Relaxed point defects in SrTaO2N (I4/mcm)

Each is one defect in a periodic cell, named by the atoms that it adds and removes. Nearby atoms may have rearranged, and its site needn't be the most stable one. Unless it was free, the lattice is the bulk crystal's, which may come from another functional.

One interstitial H atom (HN12O24Sr12Ta12, charge +1), loosely relaxed in r2SCAN:
61
Lattice="2.8107 -8.4321 -4.0953 8.4321 -2.8107 4.0953 -2.8107 -8.4321 4.0953" pbc="T T T"
Sr 2.789 -11.22 -2.053
N 2.826 -8.44 -2.052
Sr 5.588 -8.417 -2.045
H 2.096 -7.729 -2.027
Ta 5.61 -11.242 -0.104
O 1.673 -15.715 -0.038
Ta 2.81 -14.057 0.031
O 1.157 -12.899 0.007
O 6.783 -12.895 0.039
O 3.961 -12.391 -0.002
O 1.658 -10.098 0.032
O 7.279 -10.093 -0.005
O 4.462 -9.582 -0.033
O 1.155 -7.301 -0.026
O 6.773 -7.282 0.007
O 3.958 -6.765 0.008
Ta 5.621 -5.635 0.008
O 1.661 -4.467 -0.003
Ta 8.444 -8.447 0.097
Ta 0.015 -5.629 0.063
O 1.153 -1.646 0.05
Ta 2.818 -8.437 0.159
N 2.817 -14.068 2.036
Sr 8.309 -11.305 2.021
Sr 0.001 -8.43 2.03
N 8.436 -8.438 2.043
N 0.004 -5.607 2.034
N 5.609 -5.608 2.046
N 2.833 -2.843 2.05
N 5.621 -16.849 2.05
Sr 5.607 -14.07 2.051
N 8.447 -14.063 2.053
Sr 0.05 -13.943 2.058
N -0.016 -11.24 2.06
Sr 2.816 -11.246 2.05
N 5.612 -11.233 2.05
N 2.829 -8.444 2.057
Sr 5.636 -8.437 2.058
Sr 2.821 -5.599 2.059
Ta 8.433 -14.041 4.031
Ta 0 -11.227 4.025
Ta 5.603 -11.237 3.99
O 7.301 -18.019 4.103
O 6.784 -15.215 4.098
O 4.462 -12.904 4.096
O 1.656 -12.4 4.07
O 7.273 -12.399 4.092
O 3.956 -10.094 4.112
O 1.146 -9.573 4.098
O 6.777 -9.59 4.1
O 4.477 -7.28 4.09
O 1.67 -6.765 4.068
O 7.282 -6.775 4.075
Ta 5.63 -5.622 4.056
O 6.768 -3.959 4.084
Ta 2.808 -8.422 4.219
Sr 5.633 -14.057 6.127
N 5.631 -11.268 6.134
Sr 2.798 -11.247 6.124
Sr 5.628 -8.416 6.143
Ta 5.628 -11.247 8.035

One interstitial H atom (HN12O24Sr12Ta12, charge -1), loosely relaxed in r2SCAN:
61
Lattice="2.8107 -8.4321 -4.0953 8.4321 -2.8107 4.0953 -2.8107 -8.4321 4.0953" pbc="T T T"
Ta 2.8 -8.412 -3.956
N 2.802 -8.384 -2.065
Sr 2.809 -11.228 -2.006
Sr 2.845 -5.576 -1.974
O 4.482 -9.556 -0.102
O 1.634 -15.693 -0.046
O 1.193 -12.829 0.042
O 6.813 -12.785 0.014
O 4.002 -12.416 -0.031
O 1.618 -10.021 -0.04
O 7.273 -10.047 0.028
O 6.793 -7.278 -0.034
O 1.257 -7.207 0.046
O 4.011 -6.796 0.014
O 1.624 -4.425 -0.004
O 1.105 -1.643 -0.026
Ta 2.865 -14.096 0.093
Ta -0.053 -11.168 0.105
Ta 5.607 -11.195 0.126
Ta 2.858 -8.406 0.121
Ta 8.457 -8.41 0.119
Ta 0.017 -5.604 0.119
Ta 5.669 -5.569 0.089
Ta 2.819 -2.768 0.113
N 5.675 -16.916 1.988
Sr 2.876 -16.838 2.034
N 2.829 -14.083 2.015
Sr 5.639 -14.069 2.042
N 8.454 -14.054 2.021
Sr 2.698 -11.328 1.952
N -0.064 -11.191 2.014
N 5.497 -11.112 2.03
N 2.91 -8.53 2.04
N 8.486 -8.393 2.015
N -0.045 -5.564 2.029
N 5.638 -5.553 2.007
N 2.808 -2.785 2.021
Sr -0.028 -8.4 2.053
Sr 5.695 -8.33 2.053
Sr 2.84 -5.64 2.116
Sr 8.385 -11.207 2.167
Sr 5.54 -2.861 2.205
O 6.783 -15.209 4.028
O 4.524 -12.96 4.039
O 1.54 -12.49 4.018
O 7.19 -12.412 4.05
O 6.987 -9.727 4.009
O 4.316 -7.055 4.024
O 1.616 -6.843 4.041
O 7.221 -6.806 4.039
O 7.296 -17.983 4.092
O 3.42 -10.621 4.124
O 1.071 -9.536 4.054
O 6.778 -3.939 4.113
Ta 5.416 -11.065 4.196
H 4.858 -9.175 4.188
Ta 2.972 -8.637 4.184
Ta 5.609 -5.601 4.215
Sr 5.62 -13.982 6.144
N 5.546 -11.16 6.086
Sr 5.682 -8.35 6.287

One O vacancy (N16O31Sr16Ta16, net moment 2 μB), relaxed in HSE06:
79
Lattice="-11.2332 0 0 0 -11.2332 0 5.6166 5.6166 8.1669" pbc="T T T"
Ta 0 -11.216 0
O -9.499 -10.119 0
O -3.893 -10.122 0
O -6.612 -9.513 0
O -1.054 -9.479 0
Ta -8.226 -8.554 0
Ta -2.791 -8.425 0
O -4.469 -7.287 0
O -7.3 -6.727 0
O -1.694 -6.691 0
Ta -5.625 -5.616 0
Ta -0.129 -5.418 0
O -9.536 -4.492 0
O -3.899 -4.476 0
O -6.73 -3.922 0
O -1.088 -3.803 0
Ta -8.424 -2.816 0
Ta -2.851 -2.772 0
O -10.095 -1.661 0
O -4.506 -1.698 0
O -7.284 -1.09 0
O -1.697 -1.084 0
Ta -5.581 -0.043 0
N -8.6 -8.305 1.933
N 0.12 -5.792 1.933
N -2.828 -8.417 2.048
Sr -8.446 -5.638 2.039
N -5.569 -5.627 2.039
N -8.436 -2.761 2.039
Sr -2.795 0.013 2.049
N 0.008 -0.02 2.048
Sr -0.031 -8.456 2.117
Sr -5.512 -8.385 2.082
Sr -2.858 -5.656 2.064
Sr -5.64 -2.831 2.057
N -2.837 -2.769 2.057
Sr 0.039 -2.704 2.082
Sr -8.464 -0.049 2.064
N -5.578 -0.028 2.057
O -6.767 -7.304 4.037
O 1.121 -3.958 4.037
Ta -2.813 -2.797 4.048
Ta -5.605 -0.005 4.048
O -1.151 -7.277 4.084
O -3.976 -6.784 4.083
O 1.671 -6.754 4.106
Ta -5.625 -5.611 4.066
Ta 0.011 -5.621 4.119
O -7.287 -4.478 4.07
O -1.66 -4.468 4.083
O -4.468 -3.959 4.083
Ta -8.419 -2.817 4.066
O -6.767 -1.66 4.083
O -1.15 -1.688 4.13
O 1.641 -1.168 4.083
O -3.946 -1.137 4.061
Ta -0.009 0.006 4.101
O -7.277 1.148 4.083
O -1.67 1.138 4.097
O -4.496 1.658 4.13
O 1.148 1.658 4.084
Ta -2.803 2.799 4.101
Ta 2.803 2.82 4.119
Sr -5.648 -2.84 6.05
Sr -2.847 -5.666 6.103
N -5.609 -5.636 6.119
N 0.039 -5.645 6.109
Sr 2.822 -5.603 6.118
Sr 0.104 -2.769 6.085
N 2.788 -2.8 6.119
Sr -2.83 -0.021 6.128
N 0.048 -0.011 6.128
Sr 2.759 -0.039 6.103
Sr -0.023 2.785 6.11
N 2.78 2.847 6.109
Sr -5.577 2.913 6.085
N -2.819 2.856 6.128
N -2.983 -2.688 6.234
N -5.496 -0.175 6.234

Na in place of one Sr atom (N12NaO24Sr11Ta12, charge -1), loosely relaxed in r2SCAN:
60
Lattice="2.8107 -8.4321 -4.0953 8.4321 -2.8107 4.0953 -2.8107 -8.4321 4.0953" pbc="T T T"
Sr 2.808 -11.252 -2.072
N 2.813 -8.471 -2.007
Ta 2.773 -14.059 -0.074
Ta 5.61 -11.245 -0.093
Ta 2.799 -8.418 -0.111
O 1.694 -15.749 0.032
O 3.95 -12.384 0.04
O 1.668 -10.102 0.035
O 7.292 -10.102 0.032
O 4.482 -9.578 0.028
O 3.967 -6.782 0.042
O 1.652 -4.469 0.036
O 1.14 -12.918 0.081
O 6.764 -12.915 0.066
O 1.129 -7.307 0.056
O 6.767 -7.288 0.06
O 1.146 -1.673 0.056
Sr 2.803 -16.866 2.035
Na -0.034 -14.063 1.993
Sr 5.614 -14.063 2.031
Sr 2.792 -11.251 2.023
Sr 8.433 -11.245 2.027
Sr -0.013 -8.444 2.028
Sr 5.613 -8.436 2.025
Sr 2.797 -5.626 2.027
N 5.625 -16.854 2.103
N 2.884 -14.077 2.089
N 8.453 -14.078 2.102
N -0.004 -11.184 2.089
N 5.62 -11.231 2.096
N 2.828 -8.451 2.095
N 8.403 -8.451 2.093
N -0.006 -5.614 2.105
N 5.615 -5.609 2.098
N 2.834 -2.837 2.095
Ta 5.635 -16.864 4.02
Ta 2.779 -14.06 3.983
Ta 8.429 -14.079 4.022
Ta -0.014 -11.271 3.984
Ta 5.615 -11.252 4.011
Ta 2.791 -8.435 4.004
Ta 8.443 -8.44 3.988
Ta 5.615 -5.627 4.005
O 7.295 -18.005 4.141
O 6.743 -15.174 4.132
O 4.474 -12.905 4.136
O 1.686 -12.371 4.118
O 7.29 -12.387 4.116
O 1.145 -9.578 4.146
O 6.765 -9.578 4.142
O 4.48 -7.291 4.134
O 1.676 -6.762 4.118
O 7.29 -6.766 4.125
O 6.762 -3.951 4.136
O 3.959 -10.098 4.154
Sr 5.615 -14.056 6.124
Sr 2.805 -11.248 6.12
Sr 5.619 -8.438 6.12
N 5.637 -11.257 6.199
Ta 5.616 -11.223 8.118

Na in place of one Sr atom (N12NaO24Sr11Ta12, charge +1), loosely relaxed in r2SCAN:
60
Lattice="2.8107 -8.4321 -4.0953 8.4321 -2.8107 4.0953 -2.8107 -8.4321 4.0953" pbc="T T T"
Sr 2.828 -11.236 -2.055
N 2.831 -8.361 -1.982
Sr 5.598 -8.45 -2.037
O 3.536 -7.266 -1.155
Ta 5.615 -11.222 -0.087
Ta 2.767 -14.042 0.027
O 3.984 -12.415 0.015
O 7.275 -10.077 0.045
O 4.445 -9.611 0.049
O 6.68 -7.322 0.034
O 1.674 -15.706 0.052
O 1.143 -12.908 0.069
O 6.821 -12.877 0.05
O 1.663 -10.16 0.052
Ta 2.714 -8.529 0.144
Ta 8.441 -8.433 0.134
O 1.052 -7.353 0.065
Ta 0.052 -5.637 0.06
O 1.658 -4.478 0.051
O 1.187 -1.643 0.056
Na -0.108 -13.859 1.935
Sr 5.665 -14.039 2.001
Sr 8.457 -11.244 2.037
N 2.909 -8.293 2.019
N 5.512 -5.702 2.043
N 5.594 -16.839 2.06
N 8.442 -14.084 2.089
N 2.934 -14.01 2.099
Sr 2.8 -11.257 2.062
N 5.625 -11.26 2.106
N -0.019 -11.238 2.088
Sr -0.006 -8.428 2.115
Sr 5.625 -8.443 2.079
N 8.416 -8.417 2.08
N -0.026 -5.596 2.083
Sr 2.782 -5.565 2.132
Sr 8.5 -5.628 2.113
N 2.856 -2.821 2.093
Sr 5.618 -2.777 2.079
Ta 8.39 -14.076 4.02
Ta 2.999 -13.96 4.032
Ta 0.018 -11.276 3.996
Ta 5.683 -11.182 4.003
Ta 5.635 -5.642 4.018
O 7.238 -18.015 4.084
O 6.711 -15.169 4.114
O 1.679 -12.457 4.135
O 7.317 -12.368 4.142
O 3.964 -10.105 4.118
O 1.214 -9.626 4.07
O 6.755 -9.544 4.122
O 1.637 -6.796 4.096
O 7.294 -6.767 4.104
O 4.559 -12.936 4.198
Ta 2.813 -8.425 4.246
O 4.479 -7.272 4.163
O 6.831 -3.989 4.166
N 5.658 -11.22 6.199
Sr 5.625 -8.411 6.166
Ta 5.635 -11.21 8.089

Na in place of one Sr atom (N12NaO24Sr11Ta12, charge +3), loosely relaxed in r2SCAN:
60
Lattice="2.8107 -8.4321 -4.0953 8.4321 -2.8107 4.0953 -2.8107 -8.4321 4.0953" pbc="T T T"
Sr 2.809 -11.3 -2.037
N 2.825 -8.344 -2.007
O 3.391 -7.315 -1.351
Ta 5.609 -11.218 -0.075
O 4.432 -9.546 -0.053
O 1.638 -15.706 0.042
O 3.991 -12.436 0.043
O 7.24 -10.044 0.02
O 1.125 -7.338 0.036
O 6.714 -7.302 0.04
O 1.638 -4.455 0.047
Ta 2.753 -14.057 0.059
O 1.164 -12.879 0.071
O 6.842 -12.837 0.055
O 1.676 -10.155 0.088
Ta 8.449 -8.436 0.14
Ta 0.061 -5.639 0.076
O 1.201 -1.596 0.103
Ta 2.705 -8.558 0.215
Na -0.103 -13.741 1.932
Sr 2.911 -16.871 2.032
Sr 5.665 -14.047 2.005
Sr 8.385 -11.242 2.001
N 2.911 -8.329 2.049
N 5.525 -5.697 2.038
N 5.64 -16.851 2.077
N 2.873 -14.072 2.122
N 8.451 -14.06 2.089
Sr 2.791 -11.285 2.088
N -0.041 -11.199 2.099
N 5.614 -11.226 2.074
Sr -0.001 -8.431 2.123
Sr 5.648 -8.429 2.095
N 8.406 -8.415 2.083
Sr 8.513 -5.657 2.115
N -0.003 -5.615 2.087
N 2.832 -2.841 2.083
Sr 5.597 -2.776 2.087
Sr 2.781 -5.558 2.159
Ta 8.38 -14.067 4.042
Ta 0.029 -11.277 4.044
Ta 5.688 -11.171 4.005
Ta 5.64 -5.635 4.049
O 7.219 -18.076 4.136
O 6.743 -15.185 4.118
Ta 3.016 -13.957 4.09
O 1.657 -12.478 4.122
O 7.316 -12.362 4.108
O 3.988 -10.098 4.119
O 1.238 -9.648 4.101
O 6.785 -9.562 4.12
O 1.607 -6.835 4.118
O 7.269 -6.792 4.109
O 6.845 -4.001 4.148
O 4.568 -12.926 4.169
O 4.459 -7.245 4.159
Ta 2.833 -8.43 4.251
N 5.646 -11.236 6.146
Sr 5.644 -8.392 6.166
Ta 5.635 -11.225 8.005

Na in place of one Sr atom (N12NaO24Sr11Ta12, charge +2, atomic moments summing to 0.7 μB), loosely relaxed in r2SCAN:
60
Lattice="2.8107 -8.4321 -4.0953 8.4321 -2.8107 4.0953 -2.8107 -8.4321 4.0953" pbc="T T T"
Sr 2.808 -11.287 -2.044
N 2.808 -8.35 -1.988
O 3.436 -7.336 -1.306
Ta 5.604 -11.215 -0.093
O 1.658 -15.714 0.042
O 3.981 -12.419 0.03
O 7.256 -10.059 0.03
O 4.44 -9.552 -0.023
O 1.098 -7.352 0.045
O 6.704 -7.309 0.034
O 1.652 -4.467 0.047
Ta 2.759 -14.053 0.073
O 1.152 -12.893 0.065
O 6.827 -12.855 0.054
O 1.677 -10.166 0.089
Ta 0.057 -5.639 0.086
O 1.177 -1.617 0.106
Ta 2.705 -8.553 0.207
Ta 8.452 -8.441 0.155
Na -0.091 -13.777 1.949
Sr 2.884 -16.873 2.042
Sr 5.664 -14.04 2.004
Sr 8.405 -11.255 2.015
N 2.911 -8.316 2.043
N 5.506 -5.702 2.034
N 5.618 -16.845 2.072
N 8.453 -14.068 2.084
N 2.888 -14.048 2.116
Sr 2.79 -11.283 2.088
N -0.039 -11.211 2.093
N 5.616 -11.233 2.081
Sr 0.005 -8.424 2.117
Sr 5.649 -8.427 2.083
N 8.418 -8.426 2.082
Sr 8.505 -5.654 2.118
N -0.017 -5.608 2.083
N 2.846 -2.833 2.086
Sr 5.594 -2.776 2.076
Sr 2.774 -5.555 2.16
Ta 8.382 -14.07 4.034
Ta 0.021 -11.27 4.015
Ta 5.685 -11.171 3.982
Ta 5.638 -5.633 4.038
O 7.245 -18.055 4.119
O 6.733 -15.179 4.116
Ta 3.019 -13.95 4.079
O 1.675 -12.455 4.125
O 7.322 -12.357 4.114
O 3.973 -10.103 4.122
O 1.221 -9.63 4.09
O 6.769 -9.551 4.116
O 1.624 -6.813 4.112
O 7.285 -6.777 4.104
O 6.827 -3.987 4.134
O 4.575 -12.927 4.179
O 4.472 -7.259 4.161
Ta 2.829 -8.428 4.264
N 5.663 -11.237 6.156
Sr 5.637 -8.397 6.169
Ta 5.634 -11.223 8.01

One O vacancy (N16O31Sr16Ta16), relaxed in r2SCAN:
79
Lattice="-11.2426 0 0 0 -11.2426 0 5.6213 5.6213 8.1909" pbc="T T T"
O -3.93 -10.092 0
O -9.6 -10.011 0
O -1.145 -9.577 0
O -6.698 -9.522 0
Ta -2.821 -8.464 0
Ta -8.421 -8.448 0
O -4.443 -7.263 0
O -1.579 -6.79 0
O -7.254 -6.743 0
Ta -5.633 -5.621 0
Ta -0.016 -5.61 0
O -3.903 -4.483 0
O -9.554 -4.443 0
O -6.724 -3.913 0
O -1.09 -3.887 0
Ta -8.432 -2.823 0
Ta -2.817 -2.832 0
O -4.464 -1.653 0
O -10.074 -1.632 0
O -7.294 -1.093 0
O -1.66 -1.119 0
Ta -5.642 -0.007 0
Ta -0.032 -0.01 0
N -8.443 -8.383 2.034
N -2.792 -8.405 2.049
Sr -0.008 -8.44 2.044
Sr -8.453 -5.643 2.032
N -5.584 -5.587 2.048
N 0.049 -5.632 2.034
N -8.398 -2.773 2.048
N -2.788 -2.785 2.05
N -5.596 0.023 2.05
Sr -2.82 -0.01 2.046
N 0.027 0.019 2.049
Sr -5.616 -8.429 2.05
Sr -2.817 -5.645 2.052
Sr -5.622 -2.812 2.054
Sr 0.003 -2.806 2.05
Sr -8.456 -0.007 2.052
O -6.747 -7.284 4.087
O -1.129 -7.278 4.091
O -3.947 -6.758 4.095
O 1.679 -6.753 4.107
Ta -5.631 -5.631 4.092
Ta -0.004 -5.634 4.1
O -7.288 -4.478 4.096
O -1.661 -4.471 4.095
O -4.468 -3.94 4.1
O 1.148 -3.937 4.087
Ta -2.823 -2.815 4.09
Ta 2.801 -2.82 4.092
O -6.75 -1.657 4.1
O -1.126 -1.662 4.104
O -3.942 -1.131 4.084
O 1.674 -1.136 4.095
Ta -5.625 -0.013 4.09
Ta -0.01 -0.009 4.099
O -7.282 1.15 4.095
O -1.667 1.144 4.095
O -4.473 1.685 4.104
O 1.154 1.682 4.091
Ta -2.82 2.801 4.099
Ta 2.798 2.807 4.1
N -5.594 -5.602 6.142
Sr -2.835 -5.628 6.139
N 0.025 -5.599 6.141
Sr 2.801 -5.631 6.145
Sr -5.629 -2.818 6.147
Sr 0.005 -2.807 6.141
N 2.83 -2.784 6.142
N 0.038 0.034 6.143
Sr 2.804 -0.024 6.139
Sr -5.618 2.816 6.141
N -2.777 2.848 6.143
Sr -0.001 2.81 6.136
N 2.833 2.836 6.141
N -2.822 -2.762 6.156
N -5.572 -0.011 6.156
Sr -2.832 -0.021 6.159
